Relaxed structures: Pnma SrHfO3(001) on Pnma SrSnO3(001)

1 cell of SrHfO3(001) on 1 of SrSnO3(001), with [100] along [100]; the film is strained by −0.8% and −1.0% in the plane and +0.7% along its normal. The learned potential PET-MAD placed the film on the substrate, for up to three pairs of terminations. DFT then relaxed up to 6 Å on each side of the interface, with the rest of the substrate held and the rest of the film rigid, and the same atoms of each slab alone.

The interface (14 Hf, 84 O, 14 Sn and 28 Sr atoms), relaxed in r2SCAN+rVV10:
140
Lattice="5.7189 0 0 0 8.081 0 0 0 53.76" pbc="T T F"
O 1.72 4.113 7.211
O 1.72 8.008 7.212
O 5.391 2.02 7.788
Sr 2.829 2.022 7.928
Sr 2.865 6.062 8.131
Sn 0.104 0.051 8.296
Sn 0.104 3.989 8.295
O 5.427 6.061 8.387
O 4.044 0.218 9.349
O 4.045 3.822 9.35
O 1.123 0.256 10.018
O 1.123 3.783 10.017
O 2.738 6.06 10.663
Sn 2.858 -0.001 11.057
Sr 5.521 2.021 11.111
Sn 2.857 4.04 11.057
Sr 0.133 6.061 11.108
O 2.976 2.02 11.445
O 4.475 4.323 12.315
O 4.475 7.799 12.315
O 1.615 4.323 12.69
O 1.615 7.799 12.69
O 0.071 2.02 13.552
Sn 0 0 13.932
Sn 0 4.04 13.932
Sr 3.007 6.061 13.903
Sr 2.712 2.02 13.961
O 5.648 6.061 14.313
O 4.103 0.282 15.174
O 4.103 3.758 15.174
O 1.244 0.282 15.549
O 1.244 3.758 15.549
O 2.789 6.061 16.411
Sn 2.859 0 16.791
Sr 5.571 2.02 16.762
Sn 2.859 4.04 16.791
Sr 0.148 6.061 16.82
O 2.93 2.02 17.172
O 4.475 4.323 18.034
O 4.475 7.799 18.034
O 1.615 4.323 18.408
O 1.615 7.799 18.408
O 0.071 2.02 19.27
Sr 3.007 6.061 19.621
Sn 0 0 19.65
Sr 2.712 2.02 19.68
Sn 0 4.04 19.65
O 5.648 6.061 20.031
O 4.103 0.282 20.893
O 4.103 3.758 20.893
O 1.243 0.285 21.263
O 1.243 3.755 21.263
O 2.779 6.061 22.119
Sr 5.562 2.02 22.461
Sn 2.857 4.042 22.503
Sr 0.152 6.061 22.538
Sn 2.857 8.08 22.503
O 2.937 2.02 22.881
O 4.471 4.329 23.742
O 4.471 7.792 23.742
O 1.622 4.327 24.122
O 1.623 7.795 24.122
O 0.086 2.02 24.946
Sr 3.017 6.06 25.317
Sn 0 0.008 25.354
Sr 2.716 2.019 25.373
Sn 0 4.032 25.354
O 5.644 6.061 25.743
O 4.131 0.289 26.618
O 4.13 3.752 26.617
O 1.243 0.287 26.963
O 1.242 3.754 26.964
O 2.784 6.061 27.82
Sr 5.58 2.021 28.189
Hf 2.858 4.047 28.23
Sr 0.124 6.06 28.243
Hf 2.858 8.074 28.23
O 2.931 2.02 28.629
O 4.457 4.347 29.509
O 4.456 7.773 29.51
O 1.609 4.346 29.851
O 1.609 7.774 29.851
O 0.08 2.02 30.693
Hf 0.001 0.001 31.124
Sr 2.73 2.02 31.146
Hf 0.001 4.039 31.124
Sr 2.993 6.061 31.098
O 5.641 6.06 31.548
O 4.119 0.311 32.404
O 4.121 3.728 32.405
O 1.259 0.309 32.743
O 1.26 3.73 32.742
O 2.786 6.06 33.603
Sr 5.59 2.02 33.998
Hf 2.861 4.04 34.024
Sr 0.131 6.06 34.049
Hf 2.86 8.08 34.023
O 2.935 2.019 34.442
O 4.461 4.349 35.305
O 4.461 7.771 35.304
O 1.602 4.349 35.644
O 1.602 7.771 35.644
O 0.077 2.019 36.506
Hf 0.001 4.04 36.925
Sr 2.99 6.06 36.9
Hf 0.001 8.08 36.925
Sr 2.731 2.02 36.95
O 5.644 6.06 37.345
O 4.119 0.31 38.206
O 4.12 3.729 38.207
O 1.259 0.309 38.546
O 1.26 3.73 38.545
O 2.786 6.06 39.407
Sr 5.59 2.02 39.801
Hf 2.861 4.04 39.827
Hf 2.86 8.08 39.826
Sr 0.131 6.06 39.852
O 2.935 2.019 40.246
O 4.461 4.349 41.108
O 4.461 7.771 41.108
O 1.602 4.349 41.447
O 1.602 7.771 41.447
O 0.087 2.021 42.343
Sr 2.704 2.021 42.708
Sr 2.991 6.061 42.714
Hf 0.031 4.049 42.756
Hf 0.031 8.073 42.755
O 5.569 6.061 43.158
O 3.989 0.25 43.865
O 3.99 3.787 43.867
O 1.235 0.193 44.391
O 1.237 3.848 44.39
Hf 3.091 0.051 45.591
Hf 3.092 3.992 45.592
O 2.682 6.063 45.617
Sr 0.145 6.064 45.673
Sr 0.128 2.024 45.825
O 2.646 2.022 46.061
O 4.761 4.091 46.551
O 4.76 8.034 46.552

The strained slab of Pnma SrHfO3(001) alone (14 Hf, 42 O and 14 Sr atoms), relaxed in r2SCAN+rVV10:
70
Lattice="5.7189 0 0 0 8.081 0 0 0 33.6" pbc="T T F"
O 0.989 0.047 7.174
O 0.989 3.992 7.174
O 3.097 6.06 7.666
Sr 5.608 6.06 7.887
O 3.039 2.019 8.126
Sr 5.59 2.019 8.051
Hf 2.651 4.091 8.14
Hf 2.651 8.029 8.14
O 4.496 4.228 9.335
O 4.496 7.891 9.335
O 1.745 4.303 9.856
O 1.745 7.816 9.857
O 0.176 2.019 10.558
Hf 5.71 0.007 10.975
Sr 2.749 2.019 11.014
Hf 5.71 4.031 10.975
Sr 3.044 6.059 11.02
O 5.646 6.059 11.38
O 4.141 0.313 12.276
O 4.142 3.725 12.277
O 1.268 0.308 12.619
O 1.27 3.729 12.618
O 2.795 6.059 13.479
Sr 5.599 2.019 13.874
Hf 2.87 4.039 13.9
Sr 0.14 6.059 13.925
Hf 2.869 8.079 13.899
O 2.945 2.018 14.319
O 4.471 4.348 15.181
O 4.47 7.77 15.181
O 1.611 4.348 15.52
O 1.611 7.77 15.52
O 0.086 2.018 16.382
Sr 2.74 2.019 16.826
Hf 0.011 4.039 16.801
Sr 3 6.059 16.776
Hf 0.01 8.079 16.801
O 5.654 6.059 17.221
O 4.128 0.309 18.081
O 4.129 3.728 18.083
O 1.268 0.308 18.422
O 1.27 3.729 18.421
O 2.795 6.059 19.283
Sr 5.599 2.019 19.677
Hf 2.87 4.039 19.703
Sr 0.14 6.059 19.728
Hf 2.869 8.079 19.702
O 2.945 2.018 20.122
O 4.471 4.348 20.984
O 4.47 7.77 20.984
O 1.611 4.348 21.323
O 1.611 7.77 21.323
O 0.096 2.02 22.219
Sr 2.713 2.02 22.584
Hf 0.04 4.048 22.632
Sr 3.001 6.06 22.59
Hf 0.04 8.072 22.631
O 5.579 6.06 23.034
O 3.998 0.249 23.741
O 3.999 3.787 23.743
O 1.244 0.192 24.267
O 1.246 3.847 24.266
Hf 3.101 0.05 25.467
Hf 3.101 3.991 25.468
Sr 0.155 6.064 25.549
O 2.692 6.062 25.493
Sr 0.138 2.023 25.701
O 2.656 2.021 25.937
O 4.771 4.091 26.427
O 4.769 8.033 26.428

The interface (14 Hf, 84 O, 14 Sn and 28 Sr atoms), relaxed in r2SCAN+rVV10:
140
Lattice="5.7189 0 0 0 8.081 0 0 0 53.76" pbc="T T F"
O 1.72 4.113 7.142
O 1.72 8.008 7.143
O 5.391 2.02 7.72
Sr 2.829 2.022 7.86
Sr 2.865 6.062 8.062
Sn 0.104 0.051 8.227
Sn 0.104 3.989 8.227
O 5.427 6.061 8.319
O 4.044 0.218 9.281
O 4.045 3.822 9.282
O 1.123 0.256 9.949
O 1.123 3.783 9.948
O 2.738 6.06 10.594
Sn 2.858 -0.001 10.989
Sr 5.521 2.021 11.042
Sn 2.857 4.04 10.989
Sr 0.133 6.061 11.04
O 2.976 2.02 11.376
O 4.475 4.323 12.247
O 4.475 7.799 12.247
O 1.615 4.323 12.622
O 1.615 7.799 12.622
O 0.071 2.02 13.484
Sr 3.007 6.061 13.835
Sn 0 0 13.864
Sr 2.712 2.02 13.893
Sn 0 4.04 13.864
O 5.648 6.061 14.244
O 4.103 0.282 15.106
O 4.103 3.758 15.106
O 1.244 0.282 15.481
O 1.244 3.758 15.481
O 2.789 6.061 16.343
Sn 2.859 0 16.723
Sr 5.571 2.02 16.694
Sn 2.859 4.04 16.723
Sr 0.148 6.061 16.752
O 2.93 2.02 17.104
O 4.475 4.323 17.965
O 4.475 7.799 17.965
O 1.615 4.323 18.34
O 1.615 7.799 18.34
O 0.071 2.02 19.202
Sn 0 0 19.582
Sr 2.712 2.02 19.611
Sn 0 4.04 19.582
Sr 3.007 6.061 19.553
O 5.648 6.061 19.962
O 4.103 0.282 20.824
O 4.103 3.758 20.824
O 1.243 0.285 21.195
O 1.243 3.756 21.195
O 2.78 6.061 22.051
Sn 2.857 -0.001 22.435
Sr 5.562 2.021 22.392
Sn 2.857 4.042 22.435
Sr 0.151 6.062 22.47
O 2.937 2.021 22.812
O 4.471 4.33 23.674
O 4.47 7.793 23.674
O 1.622 4.327 24.054
O 1.622 7.795 24.054
O 0.086 2.021 24.878
Sr 3.017 6.061 25.249
Sn 0 0.009 25.285
Sr 2.717 2.02 25.305
Sn 0 4.033 25.285
O 5.644 6.062 25.674
O 4.131 3.752 26.549
O 4.132 0.29 26.55
O 1.243 0.287 26.894
O 1.243 3.755 26.895
O 2.785 6.062 27.752
Sr 5.581 2.021 28.121
Hf 2.858 4.048 28.161
Sr 0.123 6.062 28.174
Hf 2.858 8.075 28.161
O 2.93 2.021 28.56
O 4.457 4.349 29.441
O 4.456 7.774 29.442
O 1.61 4.348 29.783
O 1.609 7.776 29.782
O 0.08 2.021 30.625
Sr 2.994 6.061 31.03
Hf 0.001 0.002 31.056
Sr 2.731 2.022 31.078
Hf 0.002 4.04 31.056
O 5.642 6.062 31.48
O 4.12 0.313 32.336
O 4.12 3.73 32.337
O 1.259 0.311 32.675
O 1.261 3.732 32.674
O 2.786 6.062 33.535
Sr 5.59 2.022 33.93
Hf 2.861 0.001 33.955
Hf 2.861 4.042 33.956
Sr 0.131 6.062 33.98
O 2.936 2.021 34.374
O 4.462 4.351 35.236
O 4.461 7.773 35.236
O 1.602 4.351 35.576
O 1.602 7.773 35.576
O 0.077 2.021 36.437
Sr 2.991 6.062 36.832
Hf 0.001 0.001 36.857
Sr 2.731 2.022 36.882
Hf 0.002 4.042 36.857
O 5.645 6.062 37.276
O 4.12 0.312 38.137
O 4.12 3.731 38.139
O 1.259 0.311 38.478
O 1.261 3.732 38.477
O 2.786 6.062 39.339
Sr 5.59 2.022 39.733
Hf 2.861 0.001 39.758
Hf 2.861 4.042 39.759
Sr 0.131 6.062 39.784
O 2.936 2.021 40.178
O 4.462 4.351 41.04
O 4.461 7.773 41.039
O 1.602 4.351 41.379
O 1.602 7.773 41.379
O 5.706 2.028 42.254
Hf 5.698 0 42.669
Sr 2.812 1.989 42.654
Hf 0.043 4.043 42.682
Sr 2.955 6.07 42.684
O 5.678 6.064 43.067
O 3.991 3.845 43.792
O 1.51 0.364 43.994
O 4.312 0.201 44.191
O 1.206 3.794 44.374
O 2.797 6.067 45.441
Hf 3.078 4 45.517
Hf 2.563 0.055 45.589
Sr 0.004 6.052 45.581
Sr 5.654 1.995 45.7
O 2.924 2.013 45.975
O 4.73 4.122 46.519
O 0.923 8.023 46.62

The strained slab of Pnma SrHfO3(001) alone (14 Hf, 42 O and 14 Sr atoms), relaxed in r2SCAN+rVV10:
70
Lattice="5.7189 0 0 0 8.081 0 0 0 33.6" pbc="T T F"
O 0.989 0.051 7.106
O 0.989 3.996 7.106
O 3.099 6.064 7.598
Sr 5.609 6.064 7.82
Sr 5.591 2.023 7.982
O 3.039 2.023 8.058
Hf 2.651 4.095 8.072
Hf 2.651 8.033 8.072
O 4.496 4.232 9.268
O 4.496 7.896 9.267
O 1.745 4.308 9.788
O 1.745 7.82 9.788
O 0.178 2.023 10.49
Hf 5.711 0.012 10.907
Sr 2.751 2.023 10.945
Hf 5.711 4.035 10.907
Sr 3.045 6.064 10.951
O 5.646 6.064 11.312
O 4.142 0.317 12.208
O 4.143 3.729 12.209
O 1.27 3.734 12.55
O 1.269 0.312 12.551
O 2.795 6.063 13.411
Hf 2.87 0.002 13.831
Sr 5.6 2.023 13.806
Hf 2.871 4.043 13.831
Sr 0.141 6.063 13.856
O 2.945 2.023 14.25
O 4.471 4.353 15.112
O 4.471 7.774 15.112
O 1.612 4.353 15.451
O 1.612 7.774 15.452
O 0.086 2.023 16.313
Hf 0.011 0.002 16.733
Hf 0.011 4.043 16.733
Sr 3 6.063 16.707
Sr 2.74 2.023 16.758
O 5.654 6.063 17.152
O 4.129 0.313 18.013
O 4.129 3.732 18.015
O 1.269 0.312 18.354
O 1.27 3.734 18.353
O 2.795 6.063 19.214
Hf 2.87 0.002 19.634
Sr 5.6 2.023 19.609
Hf 2.871 4.043 19.635
Sr 0.141 6.063 19.66
O 2.945 2.023 20.053
O 4.471 4.353 20.916
O 4.471 7.774 20.915
O 1.612 4.353 21.255
O 1.612 7.774 21.255
O 5.716 2.03 22.13
Hf 5.707 0.002 22.545
Sr 2.821 1.99 22.53
Hf 0.052 4.045 22.557
Sr 2.965 6.071 22.56
O 5.688 6.066 22.943
O 4 3.846 23.668
O 1.52 0.366 23.87
O 4.322 0.202 24.066
O 1.216 3.795 24.249
O 2.807 6.068 25.317
Hf 3.088 4.001 25.393
Hf 2.572 0.056 25.465
Sr 0.013 6.054 25.457
Sr 5.663 1.996 25.576
O 2.933 2.014 25.851
O 4.739 4.123 26.395
O 0.932 8.024 26.495

The interface (14 Hf, 84 O, 14 Sn and 28 Sr atoms), relaxed in r2SCAN+rVV10:
140
Lattice="5.7189 0 0 0 8.081 0 0 0 53.76" pbc="T T F"
O 3.877 4.15 7.063
O 1.741 7.946 7.165
O 0.167 2.074 7.828
Sr 2.769 2.086 7.961
Sr 2.857 6.077 8.156
Sn 0.165 0.056 8.293
Sn 5.439 4.011 8.253
O 5.6 6.061 8.499
O 4.072 0.272 9.273
O 1.373 3.887 9.563
O 4.222 3.526 9.738
O 1.148 0.187 10.035
O 2.856 6.059 10.683
Sn 2.881 0.006 11.067
Sr 5.653 2.052 11.1
Sn 2.849 4.03 11.081
Sr 0.142 6.07 11.109
O 2.812 2.007 11.492
O 4.475 4.323 12.327
O 4.475 7.799 12.327
O 1.615 4.323 12.702
O 1.615 7.799 12.702
O 0.071 2.02 13.563
Sn 0 0 13.944
Sn 0 4.04 13.944
Sr 3.007 6.061 13.915
Sr 2.712 2.02 13.973
O 5.648 6.061 14.324
O 4.103 0.282 15.186
O 4.103 3.758 15.186
O 1.244 0.282 15.561
O 1.244 3.758 15.561
O 2.789 6.061 16.422
Sn 2.859 0 16.803
Sr 5.571 2.02 16.774
Sn 2.859 4.04 16.803
Sr 0.148 6.061 16.832
O 2.93 2.02 17.183
O 4.475 4.323 18.045
O 4.475 7.799 18.045
O 1.615 4.323 18.42
O 1.615 7.799 18.42
O 0.071 2.02 19.282
Sr 3.007 6.061 19.633
Sn 0 0 19.662
Sr 2.712 2.02 19.691
Sn 0 4.04 19.662
O 5.648 6.061 20.042
O 4.103 0.282 20.904
O 4.103 3.758 20.904
O 1.243 0.285 21.275
O 1.243 3.756 21.275
O 2.78 6.061 22.131
Sr 5.562 2.02 22.473
Sn 2.857 4.042 22.515
Sr 0.151 6.061 22.549
Sn 2.858 8.08 22.515
O 2.936 2.02 22.892
O 4.471 4.329 23.753
O 4.471 7.793 23.753
O 1.623 4.327 24.134
O 1.623 7.795 24.134
O 0.087 2.021 24.958
Sr 3.017 6.061 25.329
Sn 0 0.009 25.365
Sr 2.717 2.02 25.384
Sn 0 4.033 25.365
O 5.644 6.061 25.754
O 4.131 0.289 26.629
O 4.13 3.752 26.628
O 1.243 0.286 26.975
O 1.242 3.756 26.976
O 2.786 6.061 27.832
Sr 5.58 2.02 28.2
Hf 2.859 4.047 28.241
Hf 2.859 8.074 28.241
Sr 0.124 6.061 28.254
O 2.93 2.021 28.64
O 4.459 4.346 29.519
O 4.458 7.775 29.52
O 1.612 4.347 29.864
O 1.61 7.775 29.863
O 0.081 2.021 30.705
Hf 0.003 0.002 31.135
Hf 0.003 4.04 31.135
Sr 2.996 6.062 31.11
Sr 2.732 2.021 31.157
O 5.641 6.061 31.559
O 4.121 0.312 32.416
O 4.121 3.729 32.416
O 1.262 0.309 32.753
O 1.26 3.731 32.754
O 2.787 6.061 33.615
Hf 2.862 0 34.035
Sr 5.591 2.02 34.009
Hf 2.861 4.041 34.034
Sr 0.132 6.061 34.06
O 2.937 2.021 34.454
O 4.462 4.35 35.316
O 4.463 7.771 35.316
O 1.603 4.35 35.656
O 1.603 7.771 35.655
O 0.078 2.021 36.517
Hf 0.003 0 36.936
Hf 0.002 4.041 36.936
Sr 2.992 6.061 36.911
Sr 2.732 2.02 36.961
O 5.646 6.061 37.356
O 4.121 0.311 38.218
O 4.12 3.73 38.217
O 1.262 0.309 38.556
O 1.26 3.731 38.557
O 2.787 6.061 39.418
Hf 2.862 0 39.838
Sr 5.591 2.02 39.813
Hf 2.861 4.041 39.837
Sr 0.132 6.061 39.863
O 2.937 2.021 40.257
O 4.462 4.35 41.119
O 4.463 7.771 41.119
O 1.603 4.35 41.459
O 1.603 7.771 41.458
O 5.707 2.013 42.333
Sr 2.812 2.053 42.733
Hf 5.699 4.041 42.748
Sr 2.956 6.053 42.764
Hf 0.043 8.079 42.761
O 5.679 6.058 43.147
O 3.992 0.197 43.871
O 1.511 3.677 44.074
O 4.313 3.841 44.27
O 1.207 0.248 44.453
O 2.798 6.056 45.52
Hf 3.079 0.042 45.596
Hf 2.563 3.987 45.669
Sr 0.005 6.071 45.661
Sr 5.655 2.047 45.779
O 2.925 2.029 46.054
O 4.731 8.001 46.599
O 0.924 4.1 46.699
